Relaxed crystal structures

MoRe4Ni3 (Amm2), relaxed in r2SCAN:
{"group": "Amm2", "cell": {"a": 4.273, "b": 5.377, "c": 9.2}, "sites": [["Mo", "2a", 0, 0, 0.3333], ["Ni", "2a", 0, 0, 0.827], ["Re", "4d", 0, 0.2541, 0.0854], ["Ni", "2b", 0.5, 0, 0.6741], ["Ni", "2b", 0.5, 0, 0.1643], ["Re", "4e", 0.5, 0.2459, 0.9188]]}

MoNiBe (Cmcm), relaxed in r2SCAN:
{"group": "Cmcm", "cell": {"a": 4.605, "b": 7.859, "c": 7.361}, "sites": [["Mo", "8f", 0, 0.3309, 0.062], ["Be", "4a", 0, 0, 0], ["Be", "4c", 0, 0.8322, 0.25], ["Ni", "8g", 0.251, 0.0835, 0.25]]}

MoNiSi (Imma), relaxed in r2SCAN:
{"group": "Imma", "cell": {"a": 4.684, "b": 4.794, "c": 6.494}, "sites": [["Si", "4a", 0, 0, 0], ["Ni", "4c", 0.25, 0.25, 0.25], ["Mo", "4e", 0, 0.25, 0.6289]]}

Mo2Ni3Si (R-3m), relaxed in r2SCAN:
{"group": "R-3m", "cell": {"a": 4.715, "c": 11.23}, "sites": [["Mo", "6c", 0, 0, 0.3754], ["Si", "3a", 0, 0, 0], ["Ni", "9d", 0.5, 0, 0.5]]}

Mo4Ni5Si3 (P2/m), relaxed in r2SCAN:
{"group": "P2/m", "cell": {"a": 4.716, "b": 4.693, "c": 6.547, "beta": 91.14}, "sites": [["Si", "1a", 0, 0, 0], ["Si", "1d", 0.5, 0, 0], ["Si", "1h", 0.5, 0.5, 0.5], ["Ni", "1f", 0, 0.5, 0.5], ["Ni", "4o", 0.2564, 0.2498, 0.2433], ["Mo", "2m", 0.24, 0, 0.6251], ["Mo", "2n", 0.7584, 0.5, 0.1293]]}
